Relaxed structures from a DFT study of an O vacancy near the interface of amorphous SiO2 on amorphous InGaZnO4

They can include metastable forms and reference structures, such as a clean host or a free molecule. Learned potentials proposed many of the starting structures, and made any amorphous part.

A reaction's end (Ga20HIn20O149Si35Zn20, charge +1), relaxed in HSE06:
245
Lattice="11 0 0 0 11 0 0 0 26.3236" pbc="T T T"
O 6.912 4.556 0.013
O 4.786 10.32 0.013
Si 9.336 10.081 0.099
O 7.648 9.971 0.203
O 9.8 0.55 0.396
O 6.754 1.898 0.416
Zn 8.887 2.151 0.525
O 1.579 7.507 0.518
O 4.684 3.756 0.556
Zn 0.46 5.826 0.593
Ga 6.293 0.161 0.721
O 2.197 2.515 0.733
O 2.167 10.462 0.817
In 5.407 5.802 0.899
O 9.553 6.059 1.007
O 6.659 7.461 1.103
O 10.02 9.054 1.179
In 8.624 7.615 1.86
Ga 0.944 8.734 1.909
Zn 3.02 3.886 1.978
O 9.102 3.215 2.128
In 1.92 1.014 2.196
O 1.073 4.741 2.192
O 6.044 10.8 2.486
O 4.335 5.416 2.667
Zn 4.609 9.405 2.728
O 2.734 8.48 2.847
Ga 10.719 3.608 2.85
O 0 7.499 3.092
O 0.758 10.271 3.122
O 6.02 2.843 3.211
O 0.48 2.02 3.342
Zn 7.875 2.457 3.35
O 3.51 10.955 3.376
O 3.158 2.551 3.452
O 8.166 8.558 3.646
Zn 3.679 7.002 3.747
Ga 5.556 4.514 3.798
Zn 7.413 10.308 3.843
O 7.019 5.615 3.911
Zn 0.814 5.911 3.886
In 5.036 1.219 4.026
O 8.554 0.859 4.213
Ga 2.238 9.855 4.164
O 5.149 8.235 4.278
O 10.367 4.515 4.488
In 10.632 0.63 4.655
Zn 6.849 7.404 4.837
In 9.955 8.168 4.762
O 2.424 6.148 4.934
Ga 2.547 2.211 5.163
In 8.424 4.928 5.329
O 6.187 10.922 5.283
O 1.724 0.577 5.425
O 4.766 4.595 5.463
O 7.271 3.193 5.66
O 2.63 9.028 5.72
O 10.527 9.848 5.707
O 8.596 6.941 5.811
O 4.241 1.887 5.924
Zn 5.062 9.334 5.981
O 0.184 7.017 6.095
In 7.878 1.252 6.334
O 10.056 1.87 6.311
O 1.859 3.561 6.269
Zn 10.856 3.653 6.327
Ga 3.146 4.987 6.279
Ga 1.885 7.533 6.502
Ga 5.642 3.535 6.75
O 6.241 7.979 6.964
O 9.414 4.783 7.271
In 2.006 10.499 7.261
O 2.993 6.392 7.44
Ga 9.987 6.627 7.48
O 8.179 10.549 7.471
Zn 10.04 9.834 7.586
O 4.25 10.183 7.571
Ga 4.495 1.003 7.655
O 6.116 1.862 7.66
O 6.523 4.891 7.789
O 3.965 3.897 7.888
Ga 7.53 8.885 7.894
O 9.207 8.132 8.245
O 1.567 8.633 8.174
O 2.743 1.267 8.258
Zn 10.323 1.656 8.318
O 0.311 0 8.438
Ga 2.358 3.046 8.431
Zn 5.691 6.662 8.364
O 8.454 2.239 8.53
Ga 7.972 4.04 8.597
O 0.525 3.257 8.721
O 0.351 6.167 8.762
In 2.27 6.976 9.375
Ga 6.803 1.51 9.464
O 4.333 7.682 9.467
O 6.832 9.163 9.596
O 5.02 0.735 9.726
Ga 10.788 4.688 9.651
In 4.744 9.655 9.718
Zn 4.802 4.13 9.758
O 8.952 4.936 9.893
Zn 0.872 9.637 9.951
O 6.56 3.296 10.076
O 3.076 3.074 10.244
O 6.315 6.221 10.41
O 3.511 5.598 10.547
O 2.82 10.123 10.727
O 10.213 10.332 10.773
In 3.081 1.138 10.859
In 8.291 9.65 10.942
O 7.599 0.749 10.973
Ga 7.969 5.924 11.133
O 1.376 8.009 11.078
Ga 4.776 6.828 11.229
O 0.554 4.982 11.309
O 9.723 2.559 11.434
Zn 2.424 4.325 11.572
Ga 10.455 0.898 11.718
O 8.988 7.349 11.662
O 1.198 1.469 11.866
In 7.704 2.7 11.893
O 4.769 8.569 12.006
In 0.155 6.904 12.339
O 7.664 4.734 12.511
Zn 10.662 3.821 12.618
In 2.695 8.958 12.663
O 5.731 2.707 12.9
O 7.557 9.465 12.883
O 3.586 1.171 12.954
O 4.554 5.926 13.048
O 9.908 0.041 13.354
O 2.171 6.989 13.433
O 2.513 4.303 13.467
Ga 5.754 9.16 13.53
O 10.29 5.5 13.645
Zn 8.535 7.881 13.563
O 5.893 0.139 13.669
Zn 7.885 0.219 13.726
Si 4.995 1.475 13.687
In 6.002 4.592 13.711
O 10.44 8.401 13.678
O 1.358 10.235 13.744
In 1.688 1.504 13.91
Si 3.11 5.742 13.907
O 8.218 2.101 14.02
O 10.858 2.624 14.109
Si 10.811 9.898 14.116
O 6.646 7.697 14.422
O 4.083 9.183 14.48
Si 9.481 2.538 14.964
O 4.658 2.033 15.156
Si 9.823 5.451 15.188
O 8.693 6.632 15.391
O 9.156 4.025 15.522
O 6.425 5.241 15.522
O 3.515 5.739 15.483
Si 7.053 6.696 15.648
O 10.384 10.049 15.678
O 1.777 1.665 15.879
O 0.075 5.721 16.145
Si 4.058 9.54 16.076
O 9.673 1.536 16.209
O 5.387 10.431 16.324
O 7.906 10.683 16.436
O 2.699 10.279 16.497
Si 9.497 10.995 16.639
Si 4.795 2.239 16.762
O 4.485 3.772 17.006
Si 3.653 5.14 16.994
O 4.256 8.284 17.038
Si 2.338 0.769 17.061
O 6.718 7.317 17.087
Si 6.534 0.1 17.225
O 6.277 1.707 17.189
O 3.739 1.376 17.614
O 2.153 4.931 17.567
Si 0.648 5.522 17.631
Si 5.318 7.437 17.906
O 4.53 6.04 18.022
O 9.905 10.746 18.165
O 1.331 0.71 18.309
O 0.673 7.002 18.289
O 10.675 4.549 18.483
O 6.533 10.576 18.744
Si 10.918 0.639 19.068
O 10.179 2.062 19.231
O 5.777 8.115 19.305
H 5.574 3.37 19.542
O 2.685 8.136 19.624
Si 10.432 3.563 19.741
Si 1.267 7.361 19.735
Si 5.919 9.631 19.902
O 4.398 10.012 20.313
O 3.223 3.892 20.385
O 1.516 5.98 20.512
O 0.152 10.966 20.501
O 0.264 8.329 20.553
O 0.74 3.499 20.67
Si 4.811 3.912 20.661
O 9.19 4.078 20.662
O 5.185 5.475 20.894
Si 3.379 8.899 20.88
Si 1.904 4.52 21.053
O 6.776 9.782 21.248
Si 0.632 9.695 21.358
O 2.219 9.686 21.674
O 4.085 7.773 21.82
O 5.082 3.064 22.016
Si 5.019 6.49 22.127
Si 8.897 3.97 22.249
O 6.506 6.997 22.436
O 7.644 3.006 22.529
O 2.051 4.7 22.645
O 8.935 8.035 22.831
O 10.902 9.752 22.774
Si 6.823 10.38 22.771
O 6.144 0.845 22.855
O 8.567 5.417 22.944
Si 6.199 2.442 22.99
O 10.242 3.474 22.989
O 8.408 10.607 23.067
Si 7.894 6.875 23.202
O 4.419 5.639 23.395
Si 9.475 9.455 23.415
O 6.167 9.395 23.845
Si 2.965 5.086 23.901
O 5.858 2.893 24.513
Si 10.608 3.482 24.566
O 2.36 6.366 24.711
O 0.767 2.396 24.839
O 2.998 3.73 24.805
O 7.625 6.902 24.811
O 9.686 9.391 25.004
O 3.009 0.947 25.117
O 2.848 9.106 25.072
O 10.913 4.967 25.181
O 9.162 3.204 25.285
Si 2.279 2.394 25.435
In 6.219 8.451 25.613
In 8.729 5.279 25.653
Si 2.767 7.593 25.694
Si 3.184 10.498 25.88
Si 5.993 3.218 26.089
O 4.32 7.286 26.166

A reaction's end (Ga20HIn20O149Si35Zn20, charge +1), relaxed in HSE06:
245
Lattice="11 0 0 0 11 0 0 0 26.3236" pbc="T T T"
O 7.634 9.939 0.15
Si 9.329 10.06 0.054
O 4.728 10.28 0.093
O 6.694 1.872 0.3
O 9.748 0.536 0.381
Zn 8.838 2.141 0.527
O 4.651 3.746 0.519
O 1.599 7.435 0.509
Zn 0.459 5.774 0.562
Ga 6.281 0.139 0.687
O 2.176 2.453 0.716
O 2.086 10.377 0.815
In 5.439 5.76 0.921
O 9.555 6.026 0.971
O 6.702 7.412 1.121
O 10.033 9.038 1.13
Zn 3.033 3.842 1.945
In 8.678 7.592 1.866
Ga 0.975 8.735 1.866
O 9.095 3.194 2.136
In 1.907 0.976 2.196
O 1.082 4.71 2.176
O 6.084 10.803 2.468
O 4.356 5.385 2.676
Zn 4.641 9.395 2.697
Ga 10.719 3.591 2.847
O 2.749 8.456 2.835
O 0.001 7.491 3.066
O 0.768 10.246 3.138
O 6.041 2.832 3.208
O 0.48 2.003 3.338
O 3.523 10.932 3.34
O 3.17 2.529 3.438
Zn 7.896 2.454 3.399
O 8.204 8.559 3.64
Zn 3.705 6.985 3.736
Ga 5.582 4.5 3.81
Zn 0.847 5.906 3.849
Zn 7.437 10.306 3.842
O 7.046 5.604 3.921
In 5.048 1.201 4.003
O 8.578 0.848 4.247
Ga 2.266 9.824 4.151
O 5.172 8.227 4.255
O 10.387 4.521 4.482
In 10.661 0.622 4.675
Zn 6.877 7.406 4.817
In 9.991 8.168 4.763
O 2.44 6.151 4.935
Ga 2.579 2.214 5.16
O 6.189 10.907 5.271
O 1.762 0.578 5.421
In 8.451 4.945 5.353
O 4.792 4.593 5.473
O 7.306 3.198 5.658
O 2.674 9.026 5.722
O 10.584 9.836 5.724
O 8.618 6.961 5.819
O 4.276 1.884 5.912
Zn 5.079 9.324 5.972
O 0.211 7.029 6.12
O 10.095 1.887 6.314
O 1.894 3.563 6.268
Zn 10.893 3.67 6.319
Ga 3.173 4.993 6.284
In 7.914 1.264 6.353
Ga 1.917 7.538 6.513
Ga 5.681 3.55 6.765
O 6.252 7.978 6.97
O 9.452 4.794 7.291
In 2.049 10.509 7.256
O 8.224 10.54 7.439
O 3.017 6.393 7.454
Ga 10.025 6.638 7.512
Ga 4.545 1.009 7.633
Zn 10.082 9.838 7.6
O 4.291 10.19 7.582
O 6.158 1.87 7.677
O 6.572 4.916 7.777
O 4.006 3.903 7.897
Ga 7.554 8.89 7.871
O 1.619 8.644 8.194
O 2.805 1.269 8.267
Zn 10.377 1.671 8.312
O 9.229 8.141 8.272
O 0.362 0.014 8.429
Ga 2.406 3.045 8.446
Zn 5.724 6.681 8.403
O 8.504 2.228 8.547
Ga 8 4.042 8.613
O 0.577 3.268 8.738
O 0.373 6.179 8.801
In 2.307 6.98 9.4
Ga 6.861 1.498 9.517
O 4.361 7.7 9.52
O 6.871 9.197 9.577
Ga 10.818 4.683 9.685
In 4.777 9.668 9.718
O 5.095 0.734 9.773
Zn 4.859 4.133 9.77
O 8.975 4.922 9.941
O 6.643 3.327 10.021
Zn 0.951 9.643 9.957
O 3.133 3.07 10.256
O 6.34 6.257 10.429
O 3.568 5.598 10.551
O 10.281 10.327 10.743
O 2.868 10.136 10.777
In 3.139 1.148 10.9
In 8.393 9.542 10.898
O 7.739 0.778 11.036
O 1.426 8.025 11.12
Ga 7.98 5.941 11.173
O 0.623 5.006 11.313
Ga 4.803 6.821 11.301
O 9.881 2.611 11.439
Zn 2.491 4.336 11.565
Ga 10.525 0.901 11.685
O 9.018 7.377 11.651
In 7.861 2.839 11.823
O 1.268 1.438 11.939
O 4.747 8.537 12.127
In 0.189 6.91 12.351
O 5.829 2.655 12.585
O 7.631 4.793 12.568
Zn 10.897 3.789 12.687
In 2.704 8.988 12.752
O 7.537 9.447 12.799
O 3.643 1.183 12.993
O 4.559 5.831 13.089
O 9.931 0.06 13.292
Zn 7.899 0.309 13.345
Si 5.111 1.555 13.549
O 2.431 4.315 13.461
O 2.205 7.008 13.487
O 10.325 5.476 13.618
Zn 8.53 7.925 13.579
Ga 5.761 9.224 13.589
O 5.953 0.192 13.691
O 10.45 8.42 13.665
In 5.963 4.405 13.801
O 8.287 2.128 13.939
Si 3.105 5.718 13.928
O 1.334 10.261 13.918
In 1.757 1.463 14.007
Si 10.745 9.922 14.144
O 10.96 2.592 14.212
O 6.657 7.822 14.518
O 4.099 9.393 14.589
Si 9.502 2.524 14.95
O 5.001 2.554 14.857
Si 9.808 5.436 15.144
O 8.689 6.628 15.321
H 4.225 2.499 15.452
O 9.136 4.014 15.473
O 6.392 5.292 15.514
O 3.474 5.662 15.51
O 10.103 10.037 15.636
Si 7.057 6.718 15.652
O 2.535 1.862 15.839
O 0.048 5.67 16.126
O 9.687 1.55 16.215
Si 4.123 9.801 16.178
O 5.279 10.916 16.398
Si 9.39 0.038 16.695
O 7.78 10.929 16.719
O 2.761 10.449 16.76
Si 3.591 5.182 17.055
O 6.802 7.266 17.142
O 4.505 8.539 17.078
Si 2.536 1.01 17.21
O 4.372 3.777 17.206
Si 6.406 0.362 17.464
O 2.09 5.015 17.643
Si 0.543 5.481 17.638
O 6.224 1.944 17.818
Si 5.395 7.496 17.913
O 1.162 1.127 18.033
O 4.463 6.187 17.974
O 3.695 1.519 18.237
O 9.982 10.717 18.152
Si 4.839 2.682 18.315
O 0.427 6.948 18.306
O 10.604 4.434 18.443
O 6.311 10.574 18.86
Si 10.952 0.699 18.998
O 10.041 1.99 19.342
O 5.819 8.051 19.373
O 2.492 8.029 19.595
Si 10.343 3.514 19.75
Si 1.032 7.337 19.736
Si 5.804 9.561 19.99
O 0.492 10.977 20.328
O 4.259 9.824 20.392
Si 4.693 3.759 20.48
O 3.111 4.083 20.455
O 0.059 8.381 20.487
O 1.206 5.991 20.601
O 0.668 3.453 20.659
O 9.121 4.085 20.663
O 5.363 5.23 20.761
Si 3.254 8.668 20.88
Si 1.729 4.559 21.107
Si 0.59 9.689 21.293
O 6.666 9.748 21.324
O 4.005 7.461 21.662
O 5.042 2.848 21.782
O 2.113 9.389 21.772
Si 5.029 6.251 21.982
Si 8.825 3.936 22.248
O 6.449 6.88 22.396
O 7.553 2.986 22.496
O 10.722 9.91 22.611
O 1.863 4.677 22.703
O 8.861 8.034 22.806
Si 6.69 10.334 22.844
O 6.029 0.801 22.938
Si 6.102 2.4 22.919
O 10.162 3.401 22.977
O 8.544 5.387 22.963
O 4.372 5.391 23.217
Si 7.841 6.845 23.174
O 8.261 10.582 23.168
Si 9.396 9.468 23.378
Si 2.93 4.978 23.862
O 6.015 9.323 23.878
O 5.736 2.938 24.414
Si 10.569 3.433 24.548
O 2.452 6.28 24.715
O 0.713 2.329 24.83
O 2.961 3.615 24.753
O 7.59 6.886 24.785
O 9.722 9.391 24.952
O 2.948 0.855 25.119
O 10.904 4.919 25.147
O 2.852 9.03 25.08
O 9.128 3.183 25.286
Si 2.227 2.31 25.418
In 8.711 5.263 25.619
In 6.216 8.391 25.639
Si 2.798 7.517 25.702
Si 3.143 10.421 25.899
Si 5.932 3.205 26.001
O 4.348 7.242 26.197
O 6.878 4.525 26.261
